Relaxed structures: P6/mmm YbSi2(10-11) on Pnma Sb2S3(100)

2 cells of YbSi2(10-11) on 1 of Sb2S3(100), with [1-210] along [010]; the film is strained by +3.2% and −3.9% in the plane and +1.2% along its normal. The learned potential PET-MAD placed the film on the substrate, for up to three pairs of terminations. DFT then relaxed up to 6 Å on each side of the interface, with the rest of the substrate held and the rest of the film rigid, and the same atoms of each slab alone.

The interface (24 S, 16 Sb, 20 Si and 10 Yb atoms), relaxed in r2SCAN+rVV10:
70
Lattice="3.8389 0 0 0 11.2201 0 0 0 50.4" pbc="T T F"
S 0.951 2.081 7.186
Sb 2.872 0.428 7.875
S 2.871 4.945 7.926
S 0.956 9.772 9.002
Sb 0.952 3.829 9.114
Sb 2.875 7.598 9.863
S 2.874 1.307 10.146
S 0.954 6.249 10.897
Sb 0.949 10.801 11.238
S 2.873 9.023 11.914
S 0.96 3.47 12.916
Sb 2.879 5.224 13.568
S 2.879 0.681 13.84
S 0.96 6.979 14.689
Sb 0.96 1.948 14.934
Sb 2.879 9.272 15.589
S 2.879 4.241 15.834
S 0.96 10.539 16.683
Sb 0.96 5.997 16.954
S 2.879 7.751 17.607
S 0.96 2.14 18.638
Sb 2.879 0.387 19.29
S 2.879 4.929 19.562
S 0.96 9.851 20.41
Sb 0.96 3.662 20.655
Sb 2.879 7.558 21.311
S 2.879 1.369 21.556
S 0.96 6.291 22.404
Sb 0.96 10.834 22.676
S 2.879 9.08 23.328
S 0.972 3.555 24.507
Sb 2.903 5.454 25.108
S 2.888 0.712 25.449
S 0.972 7.119 26.019
Sb 0.969 2.073 26.459
Sb 2.891 9.512 27.155
S 2.893 4.368 27.454
Sb 0.973 6.047 28.438
S 0.971 10.599 28.439
S 2.891 7.892 29.177
Si 2.892 11.053 31.099
Si 0.972 5.215 31.178
Yb 0.972 8.733 31.194
Yb 2.892 3.053 31.667
Si 0.973 0.892 31.815
Si 2.892 6.312 31.933
Si 0.971 1.974 33.92
Si 2.891 7.602 33.878
Yb 2.891 11.018 34.215
Yb 0.972 5.357 34.273
Si 0.971 8.821 34.408
Si 2.891 3.122 34.551
Si 2.89 4.332 36.524
Si 0.97 9.942 36.524
Yb 0.971 2.068 36.864
Yb 2.89 7.678 36.864
Si 0.972 5.429 37.205
Si 2.891 11.039 37.205
Si 2.891 0.793 39.34
Si 0.972 6.403 39.34
Yb 2.891 4.169 39.618
Yb 0.972 9.779 39.618
Si 0.972 1.966 39.923
Si 2.892 7.576 39.923
Si 0.97 2.965 42.088
Si 2.889 8.575 42.088
Yb 2.891 0.651 42.345
Yb 0.971 6.261 42.345
Si 2.89 4.015 42.812
Si 0.97 9.625 42.812

The strained slab of P6/mmm YbSi2(10-11) alone (20 Si and 10 Yb atoms), relaxed in r2SCAN+rVV10:
30
Lattice="3.8389 0 0 0 11.2201 0 0 0 25.6" pbc="T T F"
Si 0.979 5.053 7.024
Si 2.898 10.663 7.025
Yb 2.898 2.883 7.542
Yb 0.979 8.493 7.542
Si 0.979 0.62 7.61
Si 2.898 6.229 7.612
Si 0.979 1.642 9.807
Si 2.898 7.252 9.808
Yb 0.979 5.063 10.141
Yb 2.898 10.674 10.141
Si 2.898 2.822 10.429
Si 0.979 8.432 10.429
Si 2.897 3.972 12.455
Si 0.978 9.582 12.455
Yb 0.979 1.708 12.795
Yb 2.898 7.318 12.795
Si 0.98 5.07 13.137
Si 2.899 10.68 13.137
Si 2.899 0.433 15.271
Si 0.98 6.043 15.271
Yb 2.899 3.809 15.55
Yb 0.98 9.419 15.55
Si 0.98 1.606 15.855
Si 2.899 7.216 15.855
Si 0.978 2.605 18.02
Si 2.897 8.215 18.02
Yb 2.899 0.291 18.277
Yb 0.979 5.901 18.277
Si 2.897 3.655 18.744
Si 0.978 9.265 18.744
